Relaxed surfaces of Rh4SnSb (Pmc21)

Miller indices refer to the conventional cell with roughly a = 4.2 Å, b = 8.0 Å, c = 5.6 Å. A slab's termination, or an adsorbate's site, needn't be the most stable one. Unless it was free, the lattice is the bulk crystal's, which may come from another functional.

A (102) slab (32 Rh, 8 Sb and 8 Sn atoms), relaxed in RPBE with the first 24 atoms held:
48
Lattice="8.0962 0 0 0 10.3244 0 0 0 22.3228" pbc="T T F"
Sn 5.213 2.241 9.564
Rh 3.775 4.83 9.552
Sn 2.883 7.403 9.564
Rh 4.321 9.992 9.552
Rh 2.544 2.124 9.74
Rh 5.552 7.286 9.74
Rh 6.672 4.445 10.13
Rh 1.424 9.607 10.13
Sb 1.219 4.323 10.313
Sb 6.877 9.485 10.313
Rh 7.78 1.692 10.388
Rh 0.316 6.854 10.388
Sn 2.883 0.653 11.946
Rh 4.321 3.242 11.935
Sn 5.213 5.815 11.946
Rh 3.775 8.404 11.935
Rh 5.552 0.536 12.122
Rh 2.544 5.698 12.122
Rh 1.424 2.857 12.512
Rh 6.672 8.019 12.512
Sb 6.877 2.735 12.695
Sb 1.219 7.897 12.695
Rh 0.316 0.104 12.77
Rh 7.78 5.266 12.77
Sn 2.884 3.817 7.107
Sn 5.212 8.979 7.107
Rh 3.805 1.276 7.332
Rh 4.291 6.438 7.332
Rh 5.565 3.611 7.435
Rh 2.531 8.773 7.435
Sb 1.203 0.69 7.81
Sb 6.893 5.852 7.81
Rh 6.647 0.781 7.891
Rh 1.449 5.943 7.891
Rh 0.272 3.211 8.055
Rh 7.824 8.373 8.055
Rh 3.779 1.659 14.28
Rh 4.318 6.822 14.28
Rh 5.589 4.085 14.47
Sn 2.936 4.271 14.463
Rh 2.507 9.247 14.47
Sn 5.16 9.434 14.463
Rh 6.665 1.318 14.796
Rh 1.432 6.48 14.796
Rh 0.318 3.627 14.95
Rh 7.779 8.789 14.95
Sb 1.221 1.126 15.134
Sb 6.876 6.288 15.134

A (102) slab (32 Rh, 8 Sb and 8 Sn atoms), relaxed in RPBE with the first 24 atoms held:
48
Lattice="8.0962 0 0 0 10.3244 0 0 0 22.3228" pbc="T T F"
Sn 2.884 3.817 5.857
Sn 5.212 8.979 5.857
Rh 3.805 1.276 6.082
Rh 4.291 6.438 6.082
Rh 5.565 3.611 6.185
Rh 2.531 8.773 6.185
Sb 1.203 0.69 6.56
Rh 6.647 0.781 6.641
Rh 1.449 5.943 6.641
Sb 6.893 5.852 6.56
Rh 0.272 3.211 6.805
Rh 7.824 8.373 6.805
Sn 5.213 2.241 8.314
Rh 3.775 4.83 8.302
Sn 2.883 7.403 8.314
Rh 4.321 9.992 8.302
Rh 2.544 2.124 8.49
Rh 5.552 7.286 8.49
Rh 6.672 4.445 8.88
Rh 1.424 9.607 8.88
Rh 7.78 1.692 9.138
Sb 1.219 4.323 9.063
Rh 0.316 6.854 9.138
Sb 6.877 9.485 9.063
Sn 2.86 0.646 10.722
Rh 4.279 3.226 10.672
Sn 5.236 5.809 10.722
Rh 3.818 8.388 10.672
Rh 5.523 0.509 10.863
Rh 2.573 5.672 10.863
Sb 6.878 2.817 11.307
Rh 1.462 2.906 11.283
Sb 1.218 7.979 11.307
Rh 6.635 8.069 11.283
Rh 0.263 0.183 11.503
Rh 7.833 5.345 11.503
Rh 3.772 1.717 13.029
Rh 4.324 6.879 13.029
Rh 5.592 4.141 13.133
Rh 2.505 9.303 13.133
Sn 2.931 4.334 13.255
Sn 5.165 9.496 13.255
Rh 6.642 1.433 13.452
Rh 1.454 6.596 13.452
Rh 0.299 3.699 13.677
Rh 7.797 8.861 13.677
Sb 1.193 1.176 13.861
Sb 6.903 6.338 13.861

A (102) slab (32 Rh, 8 Sb and 8 Sn atoms), relaxed in RPBE with the first 24 atoms held:
48
Lattice="8.0962 0 0 0 10.3244 0 0 0 22.3228" pbc="T T F"
Sb 1.221 1.126 5.938
Sb 6.876 6.288 5.938
Rh 0.318 3.627 6.122
Rh 7.779 8.789 6.122
Rh 6.665 1.318 6.277
Rh 1.432 6.48 6.277
Rh 5.589 4.085 6.603
Sn 2.936 4.271 6.61
Rh 2.507 9.247 6.603
Sn 5.16 9.434 6.61
Rh 3.779 1.659 6.793
Rh 4.318 6.822 6.793
Rh 0.316 0.104 8.302
Rh 7.78 5.266 8.302
Sb 6.877 2.735 8.377
Sb 1.219 7.897 8.377
Rh 1.424 2.857 8.56
Rh 6.672 8.019 8.56
Rh 5.552 0.536 8.951
Rh 2.544 5.698 8.951
Sn 2.883 0.653 9.127
Rh 4.321 3.242 9.138
Sn 5.213 5.815 9.127
Rh 3.775 8.404 9.138
Rh 7.82 1.709 10.636
Rh 0.276 6.871 10.636
Sb 1.256 4.32 10.808
Sb 6.84 9.482 10.808
Rh 6.714 4.464 10.943
Rh 1.382 9.626 10.943
Rh 2.494 2.061 11.37
Sn 5.197 2.159 11.374
Rh 5.602 7.223 11.37
Sn 2.899 7.321 11.374
Rh 3.851 4.751 11.504
Rh 4.245 9.913 11.504
Rh 0.268 3.166 13.027
Rh 7.828 8.328 13.027
Rh 6.628 0.754 13.118
Rh 1.468 5.916 13.118
Sb 1.191 0.631 13.306
Sb 6.905 5.793 13.306
Rh 5.566 3.517 13.537
Rh 2.53 8.679 13.537
Rh 3.815 1.223 13.716
Rh 4.281 6.385 13.716
Sn 2.896 3.776 13.947
Sn 5.201 8.938 13.947

A (102) slab with H added as an adsorbate (1 H, 32 Rh, 8 Sb and 8 Sn atoms), relaxed in RPBE with the first 24 atoms held:
49
Lattice="8.0962 0 0 0 10.3244 0 0 0 22.3228" pbc="T T F"
Sn 2.884 3.817 5.857
Sn 5.212 8.979 5.857
Rh 3.805 1.276 6.082
Rh 4.291 6.438 6.082
Rh 5.565 3.611 6.185
Rh 2.531 8.773 6.185
Sb 1.203 0.69 6.56
Rh 6.647 0.781 6.641
Rh 1.449 5.943 6.641
Sb 6.893 5.852 6.56
Rh 0.272 3.211 6.805
Rh 7.824 8.373 6.805
Sn 5.213 2.241 8.314
Rh 3.775 4.83 8.302
Sn 2.883 7.403 8.314
Rh 4.321 9.992 8.302
Rh 2.544 2.124 8.49
Rh 5.552 7.286 8.49
Rh 6.672 4.445 8.88
Rh 1.424 9.607 8.88
Rh 7.78 1.692 9.138
Sb 1.219 4.323 9.063
Rh 0.316 6.854 9.138
Sb 6.877 9.485 9.063
Sn 2.867 0.656 10.734
Rh 4.291 3.239 10.674
Sn 5.234 5.814 10.714
Rh 3.815 8.399 10.675
Rh 2.573 5.689 10.848
Rh 5.527 0.51 10.855
Sb 6.878 2.812 11.339
Rh 1.465 2.902 11.289
Sb 1.215 7.986 11.298
Rh 6.634 8.07 11.275
Rh 0.275 0.182 11.51
Rh 7.809 5.334 11.506
Rh 4.324 6.84 13.024
Rh 3.732 1.717 13.09
Rh 5.565 4.072 13.242
Sn 2.905 4.35 13.231
Rh 2.471 9.284 13.154
Sn 5.129 9.475 13.24
Rh 1.426 6.604 13.445
Rh 6.634 1.385 13.474
Rh 0.299 3.69 13.69
Rh 7.759 8.845 13.673
Sb 1.173 1.164 13.89
Sb 6.889 6.302 13.873
H 5.275 2.445 14.071

A (102) slab with H added as an adsorbate (1 H, 32 Rh, 8 Sb and 8 Sn atoms), relaxed in RPBE with the first 24 atoms held:
49
Lattice="8.0962 0 0 0 10.3244 0 0 0 22.3228" pbc="T T F"
Sn 2.884 3.817 5.857
Sn 5.212 8.979 5.857
Rh 3.805 1.276 6.082
Rh 4.291 6.438 6.082
Rh 5.565 3.611 6.185
Rh 2.531 8.773 6.185
Sb 1.203 0.69 6.56
Rh 6.647 0.781 6.641
Rh 1.449 5.943 6.641
Sb 6.893 5.852 6.56
Rh 0.272 3.211 6.805
Rh 7.824 8.373 6.805
Sn 5.213 2.241 8.314
Rh 3.775 4.83 8.302
Sn 2.883 7.403 8.314
Rh 4.321 9.992 8.302
Rh 2.544 2.124 8.49
Rh 5.552 7.286 8.49
Rh 6.672 4.445 8.88
Rh 1.424 9.607 8.88
Rh 7.78 1.692 9.138
Sb 1.219 4.323 9.063
Rh 0.316 6.854 9.138
Sb 6.877 9.485 9.063
Sn 2.859 0.657 10.71
Rh 4.28 3.235 10.67
Sn 5.232 5.817 10.718
Rh 3.803 8.408 10.683
Rh 5.522 0.515 10.859
Rh 2.567 5.681 10.861
Sb 6.876 2.815 11.299
Rh 1.46 2.911 11.292
Sb 1.226 7.98 11.333
Rh 6.633 8.07 11.305
Rh 0.274 0.173 11.5
Rh 7.824 5.333 11.5
Rh 3.77 1.698 13.015
Rh 4.342 6.863 13.026
Rh 5.603 4.121 13.138
Sn 2.945 4.34 13.247
Rh 2.518 9.277 13.237
Sn 5.184 9.501 13.256
Rh 6.664 1.443 13.452
Rh 1.445 6.605 13.501
Rh 0.317 3.726 13.68
Rh 7.806 8.866 13.734
Sb 1.207 1.193 13.843
Sb 6.893 6.34 13.844
H 1.561 8.202 14.351

A (102) slab with H added as an adsorbate (1 H, 32 Rh, 8 Sb and 8 Sn atoms), relaxed in RPBE with the first 24 atoms held:
49
Lattice="8.0962 0 0 0 10.3244 0 0 0 22.3228" pbc="T T F"
Sb 1.221 1.126 5.938
Sb 6.876 6.288 5.938
Rh 0.318 3.627 6.122
Rh 7.779 8.789 6.122
Rh 6.665 1.318 6.277
Rh 1.432 6.48 6.277
Rh 5.589 4.085 6.603
Sn 2.936 4.271 6.61
Rh 2.507 9.247 6.603
Sn 5.16 9.434 6.61
Rh 3.779 1.659 6.793
Rh 4.318 6.822 6.793
Rh 0.316 0.104 8.302
Rh 7.78 5.266 8.302
Sb 6.877 2.735 8.377
Sb 1.219 7.897 8.377
Rh 1.424 2.857 8.56
Rh 6.672 8.019 8.56
Rh 5.552 0.536 8.951
Rh 2.544 5.698 8.951
Sn 2.883 0.653 9.127
Rh 4.321 3.242 9.138
Sn 5.213 5.815 9.127
Rh 3.775 8.404 9.138
Rh 0.28 6.861 10.631
Rh 7.809 1.691 10.652
Sb 1.258 4.315 10.809
Sb 6.839 9.481 10.805
Rh 6.712 4.457 10.94
Rh 1.386 9.619 10.939
Rh 2.498 2.056 11.387
Sn 5.203 2.165 11.394
Rh 5.606 7.219 11.372
Sn 2.902 7.326 11.371
Rh 3.841 4.759 11.503
Rh 4.255 9.918 11.497
Rh 0.295 3.19 13.029
Rh 7.819 8.356 13.017
Rh 1.482 5.942 13.127
Rh 6.638 0.812 13.23
Sb 1.205 0.626 13.301
Sb 6.922 5.784 13.299
Rh 2.552 8.682 13.54
Rh 5.569 3.509 13.585
Rh 4.302 6.374 13.716
Rh 3.839 1.223 13.77
Sn 2.897 3.787 13.947
Sn 5.218 8.939 13.934
H 5.577 1.845 14.363

A (102) slab with OH added as an adsorbate (1 H, 1 O, 32 Rh, 8 Sb and 8 Sn atoms), relaxed in RPBE with the first 24 atoms held:
50
Lattice="8.0962 0 0 0 10.3244 0 0 0 22.3228" pbc="T T F"
Sb 1.221 1.126 5.938
Sb 6.876 6.288 5.938
Rh 0.318 3.627 6.122
Rh 7.779 8.789 6.122
Rh 6.665 1.318 6.277
Rh 1.432 6.48 6.277
Rh 5.589 4.085 6.603
Sn 2.936 4.271 6.61
Rh 2.507 9.247 6.603
Sn 5.16 9.434 6.61
Rh 3.779 1.659 6.793
Rh 4.318 6.822 6.793
Rh 0.316 0.104 8.302
Rh 7.78 5.266 8.302
Sb 6.877 2.735 8.377
Sb 1.219 7.897 8.377
Rh 1.424 2.857 8.56
Rh 6.672 8.019 8.56
Rh 5.552 0.536 8.951
Rh 2.544 5.698 8.951
Sn 2.883 0.653 9.127
Rh 4.321 3.242 9.138
Sn 5.213 5.815 9.127
Rh 3.775 8.404 9.138
Rh 7.822 1.716 10.632
Rh 0.273 6.896 10.618
Sb 1.255 4.314 10.791
Sb 6.857 9.484 10.796
Rh 6.715 4.477 10.961
Rh 1.411 9.648 11.002
Rh 2.499 2.068 11.378
Sn 5.197 2.19 11.379
Rh 5.595 7.225 11.378
Sn 2.892 7.36 11.429
Rh 3.852 4.782 11.525
Rh 4.256 9.934 11.5
Rh 0.274 3.129 13.031
Rh 1.357 5.829 13.029
Rh 7.842 8.314 13.007
Rh 6.661 0.797 13.105
Sb 1.226 0.618 13.349
Sb 6.797 5.815 13.33
Rh 5.575 3.501 13.576
Rh 3.848 1.236 13.722
Rh 2.503 8.651 13.665
Rh 4.166 6.464 13.814
Sn 2.89 3.778 13.943
Sn 5.273 8.971 13.876
O 3.001 7.465 15.399
H 2.226 6.907 15.595

A (102) slab with OH added as an adsorbate (1 H, 1 O, 32 Rh, 8 Sb and 8 Sn atoms), relaxed in RPBE with the first 24 atoms held:
50
Lattice="8.0962 0 0 0 10.3244 0 0 0 22.3228" pbc="T T F"
Sn 2.884 3.817 5.857
Sn 5.212 8.979 5.857
Rh 3.805 1.276 6.082
Rh 4.291 6.438 6.082
Rh 5.565 3.611 6.185
Rh 2.531 8.773 6.185
Sb 1.203 0.69 6.56
Rh 6.647 0.781 6.641
Rh 1.449 5.943 6.641
Sb 6.893 5.852 6.56
Rh 0.272 3.211 6.805
Rh 7.824 8.373 6.805
Sn 5.213 2.241 8.314
Rh 3.775 4.83 8.302
Sn 2.883 7.403 8.314
Rh 4.321 9.992 8.302
Rh 2.544 2.124 8.49
Rh 5.552 7.286 8.49
Rh 6.672 4.445 8.88
Rh 1.424 9.607 8.88
Rh 7.78 1.692 9.138
Sb 1.219 4.323 9.063
Rh 0.316 6.854 9.138
Sb 6.877 9.485 9.063
Sn 2.869 0.656 10.693
Rh 4.274 3.215 10.682
Sn 5.227 5.793 10.7
Rh 3.75 8.411 10.716
Rh 5.53 0.51 10.859
Rh 2.55 5.676 10.868
Rh 6.611 8.053 11.241
Sb 6.887 2.809 11.31
Rh 1.457 2.9 11.28
Sb 1.199 7.937 11.4
Rh 0.32 0.141 11.506
Rh 7.843 5.361 11.544
Rh 3.724 1.626 13.031
Rh 4.357 6.787 12.996
Rh 5.573 4.047 13.157
Sn 2.918 4.299 13.235
Sn 5.07 9.475 13.203
Rh 6.662 1.371 13.428
Rh 2.414 9.134 13.452
Rh 1.405 6.55 13.601
Rh 0.295 3.678 13.696
Rh 7.637 8.786 13.656
Sb 1.187 1.142 13.857
Sb 6.849 6.24 13.889
O 2.166 7.812 15.166
H 3.056 7.497 15.402

A (102) slab with OH added as an adsorbate (1 H, 1 O, 32 Rh, 8 Sb and 8 Sn atoms), relaxed in RPBE with the first 24 atoms held:
50
Lattice="8.0962 0 0 0 10.3244 0 0 0 22.3228" pbc="T T F"
Sb 1.221 1.126 5.938
Sb 6.876 6.288 5.938
Rh 0.318 3.627 6.122
Rh 7.779 8.789 6.122
Rh 6.665 1.318 6.277
Rh 1.432 6.48 6.277
Rh 5.589 4.085 6.603
Sn 2.936 4.271 6.61
Rh 2.507 9.247 6.603
Sn 5.16 9.434 6.61
Rh 3.779 1.659 6.793
Rh 4.318 6.822 6.793
Rh 0.316 0.104 8.302
Rh 7.78 5.266 8.302
Sb 6.877 2.735 8.377
Sb 1.219 7.897 8.377
Rh 1.424 2.857 8.56
Rh 6.672 8.019 8.56
Rh 5.552 0.536 8.951
Rh 2.544 5.698 8.951
Sn 2.883 0.653 9.127
Rh 4.321 3.242 9.138
Sn 5.213 5.815 9.127
Rh 3.775 8.404 9.138
Rh 7.801 1.709 10.636
Rh 0.302 6.837 10.718
Sb 1.235 4.318 10.791
Sb 6.835 9.484 10.796
Rh 6.689 4.464 10.949
Rh 1.381 9.619 10.925
Rh 2.473 2.056 11.361
Sn 5.18 2.175 11.385
Rh 5.601 7.223 11.377
Sn 2.905 7.311 11.399
Rh 3.816 4.751 11.502
Rh 4.244 9.921 11.489
Rh 0.241 3.217 13.009
Rh 7.811 8.386 13.022
Rh 6.602 0.781 13.12
Sb 1.139 0.664 13.285
Sb 6.874 5.822 13.3
Rh 1.455 6.096 13.317
Rh 5.491 3.563 13.55
Rh 2.524 8.78 13.503
Rh 3.795 1.166 13.711
Rh 4.248 6.477 13.763
Sn 2.805 3.673 13.851
Sn 5.216 8.962 13.947
O 2.658 6.073 15.189
H 2.411 6.864 15.7

A (130) slab (32 Rh, 8 Sb and 8 Sn atoms), relaxed in RPBE:
48
Lattice="5.7264 0 0 0 15.2185 0 0 0 21.7305" pbc="T T F"
Sb 1.132 2.358 7.246
Sn 1.715 9.929 7.228
Rh 1.828 4.975 7.391
Sn 4.551 5.182 7.432
Sb 4.014 12.799 7.403
Rh 2.627 15.067 7.418
Rh 0.259 7.48 7.483
Rh 0.971 12.613 7.456
Rh 3.828 2.504 7.602
Rh 4.759 10.173 7.621
Rh 5.432 0.089 7.735
Rh 3.186 7.68 7.718
Rh 0.22 3.804 9.447
Rh 2.702 11.398 9.393
Rh 1.874 1.369 9.624
Sn 1.734 6.405 9.595
Sb 1.133 14.066 9.614
Rh 0.941 9.004 9.72
Sb 4.006 9.068 9.835
Rh 3.803 14.089 9.796
Sn 4.562 1.472 9.909
Rh 3.125 4.074 9.858
Rh 4.778 6.529 9.88
Rh 5.539 11.71 9.919
Sn 1.699 2.836 11.821
Rh 2.675 7.816 11.812
Rh 0.262 0.233 11.872
Rh 0.94 5.437 11.934
Sb 1.142 10.458 11.896
Rh 1.915 12.996 11.85
Rh 3.804 10.521 12.011
Rh 4.737 2.939 12.106
Sb 3.996 5.459 12.116
Sn 4.597 13.121 12.135
Rh 3.084 0.503 12.284
Rh 5.565 8.128 12.337
Rh 2.569 4.218 13.995
Rh 0.323 11.846 14.013
Rh 0.964 1.803 14.129
Rh 1.896 9.352 14.11
Rh 3.122 12.046 14.247
Rh 5.49 4.459 14.313
Sb 1.15 6.727 14.327
Rh 3.835 6.912 14.274
Sn 1.688 14.344 14.298
Rh 4.691 14.551 14.34
Sb 3.995 1.95 14.484
Sn 4.579 9.597 14.503

A (130) slab with H added as an adsorbate (1 H, 32 Rh, 8 Sb and 8 Sn atoms), relaxed in RPBE with the first 24 atoms held:
49
Lattice="5.7264 0 0 0 15.2185 0 0 0 21.7305" pbc="T T F"
Sb 1.132 2.358 5.996
Sn 1.715 9.929 5.978
Rh 1.828 4.975 6.141
Sn 4.551 5.182 6.182
Rh 0.259 7.48 6.233
Rh 0.971 12.613 6.206
Sb 4.014 12.799 6.153
Rh 2.627 15.067 6.168
Rh 3.828 2.504 6.352
Rh 4.759 10.173 6.371
Rh 5.432 0.089 6.485
Rh 3.186 7.68 6.468
Rh 2.702 11.398 8.143
Rh 0.22 3.804 8.197
Sn 1.734 6.405 8.345
Rh 1.874 1.369 8.374
Sb 1.133 14.066 8.364
Rh 0.941 9.004 8.47
Rh 3.803 14.089 8.546
Rh 3.125 4.074 8.608
Rh 4.778 6.529 8.63
Sb 4.006 9.068 8.585
Sn 4.562 1.472 8.659
Rh 5.539 11.71 8.669
Rh 0.265 0.23 10.619
Sn 1.696 2.834 10.57
Rh 2.671 7.814 10.564
Sb 1.143 10.457 10.643
Rh 1.915 12.989 10.593
Rh 0.932 5.434 10.681
Rh 3.811 10.531 10.753
Rh 4.734 2.934 10.859
Sb 3.99 5.457 10.865
Sn 4.593 13.127 10.885
Rh 3.083 0.5 11.029
Rh 5.57 8.124 11.082
Rh 2.56 4.216 12.742
Rh 0.291 11.828 12.801
Rh 0.945 1.809 12.878
Rh 1.858 9.371 12.89
Rh 3.82 6.914 13.027
Sn 1.688 14.347 13.036
Rh 5.475 4.462 13.063
Sb 1.146 6.717 13.081
Rh 3.158 12.071 13.066
Rh 4.7 14.556 13.083
Sb 3.98 1.948 13.238
Sn 4.557 9.576 13.237
H 1.759 11.061 13.672

A (130) slab with H added as an adsorbate (1 H, 32 Rh, 8 Sb and 8 Sn atoms), relaxed in RPBE with the first 24 atoms held:
49
Lattice="5.7264 0 0 0 15.2185 0 0 0 21.7305" pbc="T T F"
Sb 1.132 2.358 5.996
Sn 1.715 9.929 5.978
Rh 1.828 4.975 6.141
Sn 4.551 5.182 6.182
Rh 0.259 7.48 6.233
Rh 0.971 12.613 6.206
Sb 4.014 12.799 6.153
Rh 2.627 15.067 6.168
Rh 3.828 2.504 6.352
Rh 4.759 10.173 6.371
Rh 5.432 0.089 6.485
Rh 3.186 7.68 6.468
Rh 2.702 11.398 8.143
Rh 0.22 3.804 8.197
Sn 1.734 6.405 8.345
Rh 1.874 1.369 8.374
Sb 1.133 14.066 8.364
Rh 0.941 9.004 8.47
Rh 3.803 14.089 8.546
Rh 3.125 4.074 8.608
Rh 4.778 6.529 8.63
Sb 4.006 9.068 8.585
Sn 4.562 1.472 8.659
Rh 5.539 11.71 8.669
Rh 0.274 0.228 10.613
Sn 1.698 2.829 10.573
Rh 2.672 7.807 10.557
Rh 1.922 12.99 10.596
Rh 0.932 5.429 10.683
Sb 1.126 10.47 10.652
Rh 3.794 10.524 10.75
Rh 4.737 2.94 10.856
Sb 3.991 5.457 10.866
Sn 4.599 13.119 10.89
Rh 3.094 0.501 11.033
Rh 5.565 8.123 11.081
Rh 2.568 4.207 12.744
Rh 1.883 9.358 12.849
Rh 0.328 11.865 12.831
Rh 0.963 1.79 12.882
Rh 3.825 6.91 13.027
Sn 1.723 14.34 13.043
Rh 5.488 4.454 13.067
Sb 1.148 6.72 13.074
Rh 3.163 12.029 13.068
Rh 4.728 14.539 13.113
Sb 4.001 1.943 13.237
Sn 4.577 9.581 13.233
H 4.667 12.774 13.786

A (130) slab with OH added as an adsorbate (1 H, 1 O, 32 Rh, 8 Sb and 8 Sn atoms), relaxed in RPBE with the first 24 atoms held:
50
Lattice="5.7264 0 0 0 15.2185 0 0 0 21.7305" pbc="T T F"
Sb 1.132 2.358 5.996
Sn 1.715 9.929 5.978
Rh 1.828 4.975 6.141
Sn 4.551 5.182 6.182
Rh 0.259 7.48 6.233
Rh 0.971 12.613 6.206
Sb 4.014 12.799 6.153
Rh 2.627 15.067 6.168
Rh 3.828 2.504 6.352
Rh 4.759 10.173 6.371
Rh 5.432 0.089 6.485
Rh 3.186 7.68 6.468
Rh 2.702 11.398 8.143
Rh 0.22 3.804 8.197
Sn 1.734 6.405 8.345
Rh 1.874 1.369 8.374
Sb 1.133 14.066 8.364
Rh 0.941 9.004 8.47
Rh 3.803 14.089 8.546
Rh 3.125 4.074 8.608
Rh 4.778 6.529 8.63
Sb 4.006 9.068 8.585
Sn 4.562 1.472 8.659
Rh 5.539 11.71 8.669
Rh 0.229 0.197 10.633
Sn 1.688 2.821 10.571
Rh 2.701 7.807 10.558
Sb 1.167 10.445 10.632
Rh 1.923 12.98 10.578
Rh 0.948 5.424 10.683
Rh 3.816 10.523 10.8
Rh 4.725 2.919 10.867
Sb 4 5.442 10.86
Sn 4.58 13.111 10.908
Rh 3.075 0.492 11.054
Rh 5.584 8.122 11.089
Rh 2.571 4.196 12.744
Rh 0.357 11.792 12.733
Rh 0.94 1.796 12.879
Rh 1.926 9.351 12.861
Sn 1.594 14.326 12.949
Rh 3.85 6.892 13.021
Rh 5.492 4.455 13.059
Sb 1.172 6.719 13.071
Sb 3.986 1.922 13.245
Rh 3.228 12.105 13.151
Rh 4.678 14.507 13.176
Sn 4.597 9.571 13.263
O 3.895 13.286 14.803
H 4.638 12.808 15.214
